Relaxed surfaces of NiIn (P6/mmm)

Miller indices refer to the conventional cell with roughly a = 5.2 Å, c = 4.3 Å. A slab's termination, or an adsorbate's site, needn't be the most stable one. Unless it was free, the lattice is the bulk crystal's, which may come from another functional.

A (0001) slab (6 In and 6 Ni atoms), relaxed in RPBE with the first 6 atoms held:
12
Lattice="5.335 0 0 -2.6675 4.6203 0 0 0 20.9935" pbc="T T F"
In 0 0 5.649
Ni 2.668 0 5.993
Ni -1.334 2.31 5.993
Ni 1.334 2.31 5.993
In 2.668 1.54 8.138
In 0 3.08 8.138
In 0 0 10.441
Ni 2.668 0 10.354
Ni -1.334 2.31 10.354
Ni 1.334 2.31 10.354
In 2.668 1.54 12.647
In 0 3.08 12.647

A (0001) slab (6 In and 6 Ni atoms), relaxed in RPBE with the first 6 atoms held:
12
Lattice="5.335 0 0 -2.6675 4.6203 0 0 0 20.9935" pbc="T T F"
In 2.668 1.54 5.853
In 0 3.08 5.853
In 0 0 8.138
Ni 2.668 0 8.138
Ni -1.334 2.31 8.138
Ni 1.334 2.31 8.138
In 2.668 1.54 10.356
In 0 3.08 10.356
Ni 2.668 0 12.5
Ni -1.334 2.31 12.5
Ni 1.334 2.31 12.5
In 0 0 12.845

A (0001) slab with H added as an adsorbate (1 H, 18 In and 18 Ni atoms), relaxed in RPBE with the first 18 atoms held:
37
Lattice="0 9.2405 0 -8.0025 4.6203 0 0 0 20.9935" pbc="T T F"
In -2.668 1.54 5.853
In -5.335 3.08 5.853
In 0 3.08 5.853
In -5.335 6.16 5.853
In 0 6.16 5.853
In -2.668 7.7 5.853
In 0 0 8.138
Ni -4.001 2.31 8.138
Ni -1.334 2.31 8.138
Ni -5.335 4.62 8.138
In -2.668 4.62 8.138
Ni 0 4.62 8.138
Ni -6.669 6.93 8.138
Ni -4.001 6.93 8.138
Ni -1.334 6.93 8.138
In -5.335 9.241 8.138
Ni -2.668 9.241 8.138
Ni -6.669 11.551 8.138
In -2.668 1.54 10.353
In -5.32 3.071 10.358
In -0.015 3.071 10.358
In -5.335 6.16 10.352
In 0 6.16 10.352
In -2.668 7.718 10.358
Ni -5.323 4.612 12.489
Ni -0.012 4.612 12.489
Ni -6.682 6.924 12.489
Ni -4 6.945 12.489
Ni -1.335 6.945 12.489
Ni -6.656 11.544 12.489
Ni -4 2.31 12.551
Ni -1.335 2.31 12.551
Ni -2.668 9.242 12.551
In -7.981 4.608 12.848
In -2.668 4.645 12.848
In -5.356 9.228 12.848
H -2.668 1.54 13.298
